Relaxed structures: R-3c Zr3O(10-11) on Pnma PtSi(011)

5 cells of Zr3O(10-11) on 4 of PtSi(011), with [10-1-2] along [100]; the film is strained by +3.3% and −1.6% in the plane and −0.5% along its normal. The learned potential PET-MAD placed the film on the substrate, for up to three pairs of terminations. DFT then relaxed up to 6 Å on each side of the interface, with the rest of the substrate held and the rest of the film rigid, and the same atoms of each slab alone.

The interface (25 O, 64 Pt, 64 Si and 75 Zr atoms), relaxed in r2SCAN+rVV10:
228
Lattice="-11.2212 0 0 -5.6106 -13.8836 0 0 0 36" pbc="T T F"
Si -12.191 -10.835 6.569
Si -6.581 -10.835 6.569
Si -13.056 -7.36 6.574
Si -7.446 -7.36 6.574
Si -12.191 -3.893 6.569
Si -6.581 -3.893 6.569
Si -7.446 -0.419 6.574
Si -1.835 -0.419 6.574
Pt -14.03 -12.234 7.383
Pt -8.42 -12.234 7.383
Pt -11.225 -8.764 7.386
Pt -5.614 -8.764 7.386
Pt -8.42 -5.292 7.383
Pt -2.809 -5.292 7.383
Pt -11.225 -1.822 7.386
Pt -5.614 -1.822 7.386
Pt -11.267 -12.849 7.621
Pt -5.656 -12.849 7.621
Pt -13.986 -9.377 7.616
Pt -8.376 -9.377 7.616
Pt -11.267 -5.907 7.621
Pt -5.656 -5.907 7.621
Pt -8.376 -2.436 7.616
Pt -2.765 -2.436 7.616
Si -10.206 -10.798 8.347
Si -4.596 -10.798 8.347
Si -10.206 -3.856 8.347
Si -4.596 -3.856 8.347
Si -9.436 -7.326 8.351
Si -3.825 -7.326 8.351
Si -9.436 -0.384 8.351
Si -3.825 -0.384 8.351
Si -12.994 -12.566 9.499
Si -7.383 -12.566 9.499
Si -12.254 -9.095 9.502
Si -6.643 -9.095 9.502
Si -12.994 -5.624 9.499
Si -7.383 -5.624 9.499
Si -6.643 -2.154 9.502
Si -1.032 -2.154 9.502
Pt -14.026 -10.516 10.369
Pt -8.416 -10.516 10.369
Pt -11.223 -7.045 10.372
Pt -5.612 -7.045 10.372
Pt -8.416 -3.574 10.369
Pt -2.805 -3.574 10.369
Pt -11.223 -0.103 10.372
Pt -5.612 -0.103 10.372
Pt -11.199 -11.099 10.633
Pt -5.589 -11.099 10.633
Pt -14.05 -7.627 10.631
Pt -8.439 -7.627 10.631
Pt -11.199 -4.157 10.633
Pt -5.589 -4.157 10.633
Pt -8.439 -0.685 10.631
Pt -2.828 -0.685 10.631
Si -15.021 -12.513 11.506
Si -9.411 -12.513 11.506
Si -10.226 -9.042 11.506
Si -4.616 -9.042 11.506
Si -9.411 -5.571 11.506
Si -3.8 -5.571 11.506
Si -10.226 -2.1 11.506
Si -4.616 -2.1 11.506
Si -12.996 -10.756 12.584
Si -7.436 -10.771 12.59
Si -12.195 -7.3 12.572
Si -6.638 -7.322 12.57
Si -7.415 -3.842 12.573
Si -1.795 -3.809 12.566
Si -6.618 -0.357 12.596
Si -0.979 -0.344 12.612
Pt -14.018 -8.654 13.339
Pt -11.21 -5.215 13.387
Pt -8.374 -1.802 13.427
Pt -2.76 -1.764 13.44
Pt -11.225 -12.203 13.486
Pt -8.383 -8.732 13.485
Pt -5.651 -5.285 13.45
Pt -14.055 -12.764 13.586
Pt -5.674 -12.164 13.562
Pt -2.817 -5.779 13.609
Pt -8.444 -12.718 13.652
Pt -11.13 -9.347 13.721
Pt -8.405 -5.773 13.7
Pt -11.146 -2.375 13.735
Pt -5.607 -2.405 13.732
Pt -5.66 -9.296 13.781
Si -15.062 -10.685 14.432
Si -10.164 -7.222 14.473
Si -4.647 -7.241 14.616
Si -3.847 -3.814 14.58
Si -10.175 -0.315 14.639
Si -4.635 -0.312 14.564
Si -9.45 -3.804 14.805
Si -9.453 -10.762 14.866
Si -12.82 -9.091 15.53
Si -7.291 -9.32 15.715
Si -12.071 -5.406 15.709
Si -7.404 -2.216 15.69
Si -1.645 -2.24 15.652
Si -6.477 -5.727 15.821
Si -11.929 -12.465 15.904
Si -6.588 -12.424 15.86
Pt -13.953 -7.12 16.038
Pt -2.724 -0.212 16.077
Pt -13.908 -13.854 16.231
Pt -8.311 -7.129 16.211
Pt -13.944 -10.967 16.456
Pt -11.187 -7.383 16.556
Pt -5.608 -3.653 16.599
Pt -11.074 -3.396 16.648
Pt -11.087 -10.377 16.708
Pt -2.765 -4.293 16.667
Pt -5.56 -8.014 16.772
Pt -5.582 -0.773 16.761
Pt -11.089 -0.538 16.913
Pt -8.298 -11.145 16.989
Pt -8.386 -4.249 16.955
Si -15.85 -12.161 17.275
Si -3.678 -2.216 17.359
Si -14.693 -8.952 17.615
Si -9.537 -6.469 18.13
Zr -8.675 -1.834 18.196
Zr -8.068 -8.813 18.479
Si -4.553 -4.809 18.472
Si -11.183 -8.423 18.625
Zr -13.421 -6.43 18.615
Pt -5.608 -10.406 18.673
Zr -2.864 -0.026 18.698
Zr -13.479 -12.132 18.792
Si -11.407 -2 18.813
Si -11.262 -13.539 18.881
Zr -10.475 -10.884 19.479
Zr -10.555 -4.537 19.484
Zr -4.941 -7.736 19.606
Zr -5.322 -2.297 19.579
Zr -16.156 -13.37 19.734
Zr -7.459 -5.54 19.762
Zr -2.392 -3.177 19.76
O -7.049 -7.576 19.88
O -12.542 -5.008 19.874
O -7.421 -2.272 19.875
O -7.032 -13.304 20.007
O -12.613 -10.727 20.011
Zr -7.471 -11.351 20.428
O -8.825 -9.594 20.537
Zr -13.118 -8.767 20.461
O -3.382 -1.272 20.624
O -3.183 -6.851 20.673
O -14.509 -12.373 20.815
O -8.87 -4.103 20.789
Zr -7.608 -0.405 20.791
Zr -10.159 -7.849 21.083
Zr -4.598 -5.049 21.134
Zr -4.559 -10.531 21.219
Zr -10.136 -2.229 21.245
Zr -10.207 -13.433 21.317
Zr -7.006 -8.583 21.83
Zr -12.563 -5.934 21.808
Zr -1.451 -0.534 21.833
Zr -7.098 -3.273 21.912
Zr -12.595 -11.546 21.953
Zr -9.596 -10.592 22.6
Zr -3.951 -7.816 22.627
Zr -9.584 -5.129 22.573
Zr -4.023 -2.348 22.562
Zr -15.341 -13.338 22.741
O -10.891 -6.899 23.036
O -10.883 -12.422 23.146
O -5.314 -9.591 23.073
O -5.314 -4.12 23.058
O -10.976 -1.359 23.078
Zr -6.577 -11.428 23.496
Zr -12.163 -8.692 23.513
Zr -6.573 -5.948 23.515
Zr -12.192 -3.2 23.503
Zr -6.536 -0.362 23.591
Zr -9.136 -13.332 24.241
Zr -14.746 -10.556 24.241
Zr -9.136 -7.779 24.241
Zr -3.525 -5.002 24.241
Zr -9.136 -2.225 24.241
Zr -11.688 -11.482 24.957
Zr -6.077 -8.705 24.957
Zr -11.688 -5.929 24.957
Zr -6.077 -3.152 24.957
Zr -0.467 -0.375 24.957
O -7.36 -12.444 25.368
O -12.971 -9.667 25.368
O -7.36 -6.891 25.368
O -1.75 -4.114 25.368
O -7.36 -1.337 25.368
Zr -14.252 -13.397 25.853
Zr -8.642 -10.621 25.853
Zr -14.252 -7.844 25.853
Zr -8.642 -5.067 25.853
Zr -3.031 -2.29 25.853
Zr -5.574 -11.538 26.578
Zr -11.184 -8.761 26.578
Zr -5.574 -5.985 26.578
Zr -11.184 -3.208 26.578
Zr -5.574 -0.431 26.578
Zr -8.081 -13.404 27.25
Zr -13.691 -10.628 27.25
Zr -8.081 -7.851 27.25
Zr -2.47 -5.074 27.25
Zr -8.081 -2.297 27.25
O -14.987 -12.405 27.753
O -9.377 -9.628 27.753
O -3.766 -6.851 27.753
O -9.377 -4.075 27.753
O -3.766 -1.298 27.753
Zr -10.723 -11.524 28.144
Zr -5.112 -8.747 28.144
Zr -10.723 -5.971 28.144
Zr -5.112 -3.194 28.144
Zr -10.723 -0.417 28.144
Zr -13.253 -13.533 28.798
Zr -7.642 -10.756 28.798
Zr -13.253 -7.979 28.798
Zr -7.642 -5.202 28.798
Zr -2.032 -2.426 28.798
Zr -15.688 -11.322 29.477
Zr -10.077 -8.545 29.477
Zr -4.466 -5.769 29.477
Zr -10.077 -2.992 29.477
Zr -4.466 -0.215 29.477

The strained slab of R-3c Zr3O(10-11) alone (25 O and 75 Zr atoms), relaxed in r2SCAN+rVV10:
100
Lattice="-11.2212 0 0 -5.6106 -13.8836 0 0 0 24" pbc="T T F"
O -6.652 -12.812 6.522
O -12.263 -10.036 6.522
O -6.652 -7.259 6.522
O -12.263 -4.482 6.522
O -6.652 -1.705 6.522
Zr -13.717 -11.325 6.984
Zr -8.106 -8.549 6.984
Zr -2.496 -5.772 6.984
Zr -8.106 -2.995 6.984
Zr -2.496 -0.218 6.984
Zr -16.17 -13.349 7.582
Zr -10.559 -10.572 7.582
Zr -4.949 -7.796 7.582
Zr -10.559 -5.019 7.582
Zr -4.948 -2.242 7.582
Zr -7.409 -11.397 8.053
Zr -13.02 -8.62 8.054
Zr -7.409 -5.844 8.054
Zr -1.799 -3.067 8.054
Zr -7.409 -0.29 8.054
O -14.441 -12.404 8.706
O -8.83 -9.627 8.706
O -3.219 -6.85 8.706
O -8.83 -4.073 8.706
O -3.219 -1.297 8.706
Zr -10.13 -13.352 9.194
Zr -4.52 -10.576 9.194
Zr -10.131 -7.799 9.194
Zr -4.52 -5.022 9.194
Zr -10.13 -2.245 9.194
Zr -12.632 -11.477 9.876
Zr -7.022 -8.7 9.876
Zr -12.632 -5.923 9.876
Zr -7.022 -3.147 9.876
Zr -1.411 -0.37 9.876
Zr -15.181 -13.38 10.578
Zr -9.571 -10.603 10.578
Zr -3.96 -7.826 10.578
Zr -9.571 -5.049 10.578
Zr -3.96 -2.272 10.578
O -10.886 -12.411 11.064
O -5.276 -9.634 11.064
O -10.886 -6.858 11.064
O -5.276 -4.081 11.064
O -10.886 -1.304 11.064
Zr -6.553 -11.459 11.484
Zr -12.164 -8.682 11.484
Zr -6.553 -5.905 11.484
Zr -12.164 -3.128 11.484
Zr -6.553 -0.352 11.484
Zr -9.117 -13.316 12.212
Zr -14.728 -10.539 12.212
Zr -9.117 -7.762 12.212
Zr -3.507 -4.986 12.212
Zr -9.117 -2.209 12.212
Zr -11.67 -11.465 12.929
Zr -6.059 -8.689 12.929
Zr -11.67 -5.912 12.929
Zr -6.059 -3.135 12.929
Zr -0.449 -0.358 12.929
O -7.342 -12.427 13.339
O -12.953 -9.65 13.339
O -7.342 -6.874 13.339
O -1.732 -4.097 13.339
O -7.342 -1.32 13.339
Zr -14.234 -13.381 13.824
Zr -8.623 -10.604 13.824
Zr -14.234 -7.827 13.824
Zr -8.623 -5.05 13.824
Zr -3.013 -2.274 13.824
Zr -5.556 -11.521 14.549
Zr -11.166 -8.745 14.549
Zr -5.556 -5.968 14.549
Zr -11.166 -3.191 14.549
Zr -5.556 -0.414 14.549
Zr -8.063 -13.388 15.221
Zr -13.673 -10.611 15.221
Zr -8.063 -7.834 15.221
Zr -2.452 -5.058 15.221
Zr -8.063 -2.281 15.221
O -14.969 -12.388 15.724
O -9.358 -9.611 15.724
O -3.748 -6.835 15.724
O -9.358 -4.058 15.724
O -3.748 -1.281 15.724
Zr -10.705 -11.507 16.115
Zr -5.094 -8.731 16.115
Zr -10.705 -5.954 16.115
Zr -5.094 -3.177 16.115
Zr -10.705 -0.4 16.115
Zr -13.235 -13.516 16.769
Zr -7.624 -10.739 16.769
Zr -13.235 -7.962 16.769
Zr -7.624 -5.186 16.769
Zr -2.014 -2.409 16.769
Zr -15.669 -11.305 17.449
Zr -10.059 -8.528 17.449
Zr -4.448 -5.752 17.449
Zr -10.059 -2.975 17.449
Zr -4.448 -0.198 17.449

The interface (25 O, 64 Pt, 64 Si and 75 Zr atoms), relaxed in r2SCAN+rVV10:
228
Lattice="-11.2212 0 0 -5.6106 -13.8836 0 0 0 35.84" pbc="T T F"
Si -12.191 -10.835 6.657
Si -6.581 -10.835 6.657
Si -13.056 -7.36 6.662
Si -7.446 -7.36 6.662
Si -12.191 -3.893 6.657
Si -6.581 -3.893 6.657
Si -7.446 -0.419 6.662
Si -1.835 -0.419 6.662
Pt -14.03 -12.234 7.471
Pt -8.42 -12.234 7.471
Pt -11.225 -8.764 7.474
Pt -5.614 -8.764 7.474
Pt -8.42 -5.292 7.471
Pt -2.809 -5.292 7.471
Pt -11.225 -1.822 7.474
Pt -5.614 -1.822 7.474
Pt -11.267 -12.849 7.709
Pt -5.656 -12.849 7.709
Pt -13.986 -9.377 7.704
Pt -8.376 -9.377 7.704
Pt -11.267 -5.907 7.709
Pt -5.656 -5.907 7.709
Pt -8.376 -2.436 7.704
Pt -2.765 -2.436 7.704
Si -10.206 -10.798 8.435
Si -4.596 -10.798 8.435
Si -9.436 -7.326 8.44
Si -3.825 -7.326 8.44
Si -10.206 -3.856 8.435
Si -4.596 -3.856 8.435
Si -9.436 -0.384 8.44
Si -3.825 -0.384 8.44
Si -12.994 -12.566 9.587
Si -7.383 -12.566 9.587
Si -12.254 -9.095 9.59
Si -6.643 -9.095 9.59
Si -12.994 -5.624 9.587
Si -7.383 -5.624 9.587
Si -6.643 -2.154 9.59
Si -1.032 -2.154 9.59
Pt -14.026 -10.516 10.457
Pt -8.416 -10.516 10.457
Pt -11.223 -7.045 10.46
Pt -5.612 -7.045 10.46
Pt -8.416 -3.574 10.457
Pt -2.805 -3.574 10.457
Pt -11.223 -0.103 10.46
Pt -5.612 -0.103 10.46
Pt -11.199 -11.099 10.721
Pt -5.589 -11.099 10.721
Pt -14.05 -7.627 10.719
Pt -8.439 -7.627 10.719
Pt -11.199 -4.157 10.721
Pt -5.589 -4.157 10.721
Pt -8.439 -0.685 10.719
Pt -2.828 -0.685 10.719
Si -15.021 -12.513 11.594
Si -9.411 -12.513 11.594
Si -10.226 -9.042 11.594
Si -4.616 -9.042 11.594
Si -9.411 -5.571 11.594
Si -3.8 -5.571 11.594
Si -10.226 -2.1 11.594
Si -4.616 -2.1 11.594
Si -13.031 -10.749 12.645
Si -6.59 -0.411 12.628
Si -7.416 -10.747 12.685
Si -12.165 -7.252 12.707
Si -6.637 -7.276 12.695
Si -7.42 -3.869 12.673
Si -1.769 -3.844 12.673
Si -1.04 -0.37 12.663
Pt -11.236 -12.207 13.365
Pt -8.385 -1.79 13.413
Pt -5.651 -12.194 13.52
Pt -13.98 -8.689 13.508
Pt -5.591 -5.243 13.521
Pt -2.807 -1.813 13.533
Pt -8.395 -8.685 13.649
Pt -14.033 -12.741 13.733
Pt -2.791 -5.808 13.698
Pt -8.445 -12.787 13.795
Pt -11.219 -9.309 13.768
Pt -5.57 -9.328 13.783
Pt -11.239 -5.223 13.766
Pt -11.266 -2.354 13.805
Pt -5.559 -2.327 13.801
Pt -8.421 -5.798 13.866
Si -10.186 -0.314 14.543
Si -4.635 -7.239 14.592
Si -9.436 -10.719 14.656
Si -15.016 -10.709 14.762
Si -10.142 -7.254 14.791
Si -3.668 -3.792 14.766
Si -9.495 -3.747 14.772
Si -4.559 -0.338 14.826
Si -12.213 -12.661 15.536
Si -7.394 -2.285 15.675
Si -6.517 -12.595 15.801
Si -12.99 -8.973 15.759
Si -7.44 -9.067 15.89
Si -6.964 -5.744 15.881
Si -1.626 -2.36 15.955
Si -12.011 -5.598 16.059
Pt -2.812 -6.881 16.25
Pt -5.649 -3.804 16.206
Pt -8.405 -0.005 16.293
Pt -11.318 -10.613 16.361
Pt -5.555 -10.615 16.636
Pt -2.737 -0.174 16.551
Pt -5.565 -7.748 16.748
Pt -11.124 -0.697 16.702
Pt -8.386 -11.235 16.809
Pt -11.13 -7.784 16.899
Si -10.3 -12.77 17.047
Pt -9.227 -2.926 16.992
Pt -14.068 -10.697 17.075
Pt -3.035 -4.09 17.185
Pt -6.014 -1.078 17.354
Pt -8.213 -7.042 17.504
Si -4.859 -5.673 17.645
Pt -11.622 -3.914 17.726
Si -15.653 -12.629 17.804
Si -9.837 -9.537 17.946
Si -3.433 -8.479 17.997
Si -3.978 -1.982 17.983
Si -9.421 -4.991 18.322
Si -8.27 -1.106 18.405
Zr -12.588 -12.478 18.605
Zr -6.956 -3.786 18.632
Zr -7.259 -9.509 18.735
Zr -12.873 -6.446 18.756
Zr -1.52 -1.44 18.855
Zr -9.757 -13.336 19.525
Zr -4.43 -10.524 19.535
Zr -9.998 -7.583 19.704
Zr -9.98 -2.484 19.754
O -11.199 -11.453 19.907
Zr -12.588 -9.559 19.977
O -5.757 -8.65 20.008
Zr -4.296 -4.949 20.065
O -5.554 -3.089 20.127
O -11.305 -0.438 20.058
Zr -6.892 -6.719 20.205
O -11.379 -5.89 20.206
Zr -6.864 -12.389 20.295
Zr -12.53 -4.014 20.461
Zr -6.697 -1.224 20.455
Zr -15.014 -13.418 20.748
Zr -9.483 -10.535 20.92
Zr -3.869 -7.843 20.864
Zr -3.766 -2.198 21.134
Zr -9.525 -5.07 21.159
Zr -12.04 -12.316 21.739
Zr -6.496 -9.579 21.804
Zr -12.187 -6.877 21.866
Zr -6.516 -4.008 21.882
Zr -0.8 -1.237 21.912
O -13.354 -8.693 22.129
O -7.716 -11.399 22.177
O -7.677 -5.848 22.199
O -7.696 -0.264 22.201
O -2.042 -3.042 22.346
Zr -8.945 -13.21 22.639
Zr -14.582 -10.437 22.599
Zr -8.895 -7.659 22.676
Zr -8.911 -2.072 22.706
Zr -3.229 -4.853 22.772
Zr -5.905 -12.263 23.328
Zr -11.516 -9.52 23.288
Zr -5.874 -6.696 23.317
Zr -11.487 -3.924 23.437
Zr -5.913 -1.122 23.427
Zr -14.114 -13.197 24.054
Zr -8.505 -10.457 24.092
Zr -14.12 -7.708 24.116
Zr -8.47 -4.908 24.161
Zr -2.883 -2.1 24.189
O -15.366 -11.388 24.546
O -9.756 -8.611 24.546
O -4.145 -5.834 24.546
O -9.756 -3.058 24.546
O -4.145 -0.281 24.546
Zr -11.043 -12.332 24.948
Zr -5.432 -9.555 24.948
Zr -11.042 -6.778 24.948
Zr -5.432 -4.001 24.948
Zr -11.042 -1.225 24.948
Zr -8.005 -13.277 25.724
Zr -13.616 -10.501 25.724
Zr -8.005 -7.724 25.724
Zr -2.394 -4.947 25.724
Zr -8.005 -2.17 25.724
Zr -16.172 -12.355 26.422
Zr -10.561 -9.578 26.422
Zr -4.951 -6.802 26.422
Zr -10.561 -4.025 26.422
Zr -4.951 -1.248 26.422
O -11.8 -11.355 26.867
O -6.19 -8.578 26.867
O -11.8 -5.801 26.867
O -6.19 -3.025 26.867
O -0.579 -0.248 26.867
Zr -12.999 -13.171 27.264
Zr -7.388 -10.394 27.264
Zr -12.999 -7.618 27.264
Zr -7.388 -4.841 27.264
Zr -1.778 -2.064 27.264
Zr -9.98 -12.235 27.99
Zr -4.37 -9.458 27.99
Zr -9.98 -6.681 27.99
Zr -4.37 -3.904 27.99
Zr -9.98 -1.128 27.99
Zr -6.983 -13.036 28.704
Zr -12.594 -10.259 28.704
Zr -6.983 -7.483 28.704
Zr -12.594 -4.706 28.704
Zr -6.983 -1.929 28.704
O -8.294 -11.395 29.094
O -13.904 -8.619 29.094
O -8.294 -5.842 29.094
O -2.683 -3.065 29.094
O -8.294 -0.288 29.094
Zr -14.937 -12.372 29.289
Zr -9.326 -9.596 29.289
Zr -3.716 -6.819 29.289
Zr -9.326 -4.042 29.289
Zr -3.716 -1.265 29.289

The strained slab of R-3c Zr3O(10-11) alone (25 O and 75 Zr atoms), relaxed in r2SCAN+rVV10:
100
Lattice="-11.2212 0 0 -5.6106 -13.8836 0 0 0 24" pbc="T T F"
Zr -12.899 -12.443 6.821
Zr -7.288 -9.667 6.821
Zr -12.898 -6.889 6.822
Zr -7.288 -4.114 6.821
Zr -1.677 -1.336 6.821
Zr -9.756 -13.106 7.487
Zr -15.367 -10.329 7.487
Zr -9.755 -7.552 7.487
Zr -4.145 -4.776 7.487
Zr -9.756 -1.999 7.487
O -11.236 -11.385 7.754
O -5.625 -8.609 7.754
O -11.236 -5.832 7.754
O -5.626 -3.055 7.753
O -11.236 -0.279 7.754
Zr -6.806 -12.32 8.216
Zr -12.417 -9.543 8.216
Zr -6.806 -6.766 8.216
Zr -12.416 -3.99 8.216
Zr -6.806 -1.213 8.216
Zr -14.986 -13.289 8.918
Zr -9.375 -10.512 8.918
Zr -3.765 -7.735 8.918
Zr -9.375 -4.959 8.918
Zr -3.765 -2.182 8.918
Zr -11.925 -12.376 9.683
Zr -6.314 -9.599 9.683
Zr -11.925 -6.823 9.683
Zr -6.314 -4.046 9.683
Zr -0.704 -1.269 9.683
O -7.597 -11.392 10.134
O -13.208 -8.616 10.134
O -7.597 -5.839 10.134
O -1.986 -3.062 10.134
O -7.597 -0.285 10.134
Zr -8.861 -13.199 10.538
Zr -14.472 -10.422 10.538
Zr -8.861 -7.645 10.538
Zr -3.251 -4.869 10.538
Zr -8.861 -2.092 10.538
Zr -5.8 -12.291 11.264
Zr -11.411 -9.514 11.264
Zr -5.8 -6.737 11.264
Zr -11.411 -3.961 11.264
Zr -5.8 -1.184 11.264
Zr -13.991 -13.225 12.003
Zr -8.381 -10.449 12.003
Zr -13.991 -7.672 12.003
Zr -8.381 -4.895 12.003
Zr -2.77 -2.119 12.003
O -15.266 -11.397 12.437
O -9.655 -8.62 12.437
O -4.044 -5.843 12.437
O -9.655 -3.067 12.437
O -4.044 -0.29 12.437
Zr -10.942 -12.34 12.838
Zr -5.331 -9.564 12.838
Zr -10.942 -6.787 12.838
Zr -5.331 -4.01 12.838
Zr -10.942 -1.234 12.838
Zr -7.904 -13.286 13.614
Zr -13.515 -10.509 13.614
Zr -7.904 -7.733 13.614
Zr -2.294 -4.956 13.614
Zr -7.904 -2.179 13.614
Zr -16.071 -12.364 14.313
Zr -10.461 -9.587 14.313
Zr -4.85 -6.811 14.313
Zr -10.461 -4.034 14.313
Zr -4.85 -1.257 14.313
O -11.7 -11.364 14.758
O -6.089 -8.587 14.758
O -11.7 -5.81 14.758
O -6.089 -3.034 14.758
O -0.479 -0.257 14.758
Zr -12.898 -13.18 15.155
Zr -7.288 -10.403 15.155
Zr -12.898 -7.627 15.155
Zr -7.288 -4.85 15.155
Zr -1.677 -2.073 15.155
Zr -9.88 -12.243 15.881
Zr -4.269 -9.467 15.881
Zr -9.88 -6.69 15.881
Zr -4.269 -3.913 15.881
Zr -9.88 -1.137 15.881
Zr -6.883 -13.045 16.595
Zr -12.493 -10.268 16.595
Zr -6.883 -7.492 16.595
Zr -12.493 -4.715 16.595
Zr -6.883 -1.938 16.595
O -8.193 -11.404 16.985
O -13.803 -8.627 16.985
O -8.193 -5.851 16.985
O -2.582 -3.074 16.985
O -8.193 -0.297 16.985
Zr -14.836 -12.381 17.18
Zr -9.226 -9.604 17.18
Zr -3.615 -6.828 17.18
Zr -9.226 -4.051 17.18
Zr -3.615 -1.274 17.18
